Relaxed structures: GaSe on MoO3

In the stack, the two sheets are strained by up to about 3% to share a cell.

The stack (Ga24Mo20O60Se24), relaxed in r2SCAN+rVV10:
128
Lattice="7.419 0 0 3.7095 19.4182 0 0 0 28.1139" pbc="T T F"
O 0.926 3.755 7.023
O 4.635 3.755 7.023
O 4.637 7.636 7.023
O 8.346 7.636 7.023
O 4.636 11.519 7.02
O 8.345 11.519 7.02
O 4.636 15.404 7.021
O 8.345 15.404 7.021
O 4.636 19.284 7.021
O 8.346 19.284 7.021
Mo 0.927 3.608 8.687
Mo 4.636 3.608 8.687
Mo 4.636 7.492 8.687
Mo 8.345 7.492 8.687
Mo 4.637 11.376 8.684
Mo 8.347 11.376 8.684
Mo 4.635 15.26 8.685
Mo 8.344 15.26 8.685
Mo 4.636 19.142 8.685
Mo 8.346 19.142 8.685
O 0.927 1.862 8.913
O 4.636 1.862 8.913
O 4.635 5.747 8.915
O 8.345 5.747 8.915
O 4.637 9.631 8.915
O 8.346 9.631 8.915
O 4.636 13.514 8.913
O 8.345 13.514 8.913
O 4.636 17.397 8.917
O 8.345 17.397 8.917
O 2.782 3.876 9.218
O 6.491 3.876 9.218
O 2.781 7.76 9.217
O 6.49 7.76 9.217
O 2.783 11.644 9.215
O 6.493 11.644 9.215
O 6.489 15.528 9.216
O 10.199 15.528 9.216
O 6.491 19.411 9.214
O 10.201 19.411 9.214
O 0.928 0.009 11.069
O 4.637 0.009 11.069
O 0.928 3.89 11.072
O 4.637 3.89 11.072
O 4.634 7.772 11.07
O 8.344 7.772 11.07
O 4.64 11.657 11.06
O 8.349 11.657 11.06
O 4.633 15.543 11.07
O 8.343 15.543 11.07
O 2.781 2.017 11.365
O 6.49 2.017 11.365
O 2.782 5.897 11.377
O 6.492 5.897 11.377
O 2.782 9.778 11.371
O 6.491 9.778 11.371
O 2.782 13.667 11.37
O 6.491 13.667 11.37
O 6.491 17.552 11.373
O 10.2 17.552 11.373
Mo 2.784 0.269 11.594
Mo 6.493 0.269 11.594
Mo 2.782 4.148 11.599
Mo 6.492 4.148 11.599
Mo 2.779 8.03 11.598
Mo 6.489 8.03 11.598
Mo 2.787 11.917 11.583
Mo 6.496 11.917 11.583
Mo 6.487 15.803 11.595
Mo 10.197 15.803 11.595
O 2.793 0.137 13.263
O 6.503 0.137 13.263
O 2.782 3.998 13.268
O 6.491 3.998 13.268
O 2.771 7.885 13.267
O 6.48 7.885 13.267
O 2.806 11.762 13.25
O 6.515 11.762 13.25
O 6.473 15.662 13.264
O 10.182 15.662 13.264
Se 4.015 2.327 16.328
Se 7.724 2.327 16.328
Se 2.169 5.571 16.333
Se 5.879 5.571 16.333
Se 4.026 8.81 16.338
Se 7.735 8.81 16.338
Se 5.871 18.504 16.346
Se 9.581 18.504 16.346
Se 5.859 12.044 16.369
Se 9.568 12.044 16.369
Se 4.036 15.272 16.351
Se 7.745 15.272 16.351
Ga 0.308 0.18 17.51
Ga 4.018 0.18 17.51
Ga 2.156 3.415 17.503
Ga 5.865 3.415 17.503
Ga 4.031 6.655 17.507
Ga 7.741 6.655 17.507
Ga 2.168 9.884 17.516
Ga 5.877 9.884 17.516
Ga 4.005 13.129 17.526
Ga 7.715 13.129 17.526
Ga 5.892 16.36 17.516
Ga 9.601 16.36 17.516
Ga 0.31 0.179 19.948
Ga 4.019 0.179 19.948
Ga 2.156 3.413 19.943
Ga 5.865 3.413 19.943
Ga 4.029 6.65 19.944
Ga 7.738 6.65 19.944
Ga 2.167 9.883 19.953
Ga 5.876 9.883 19.953
Ga 4.007 13.126 19.959
Ga 7.717 13.126 19.959
Ga 5.887 16.36 19.951
Ga 9.597 16.36 19.951
Se 4.013 2.329 21.122
Se 7.723 2.329 21.122
Se 2.171 5.564 21.119
Se 5.88 5.564 21.119
Se 4.022 8.798 21.126
Se 7.732 8.798 21.126
Se 5.866 12.035 21.125
Se 9.575 12.035 21.125
Se 4.028 15.277 21.127
Se 7.738 15.277 21.127
Se 5.874 18.511 21.123
Se 9.584 18.511 21.123
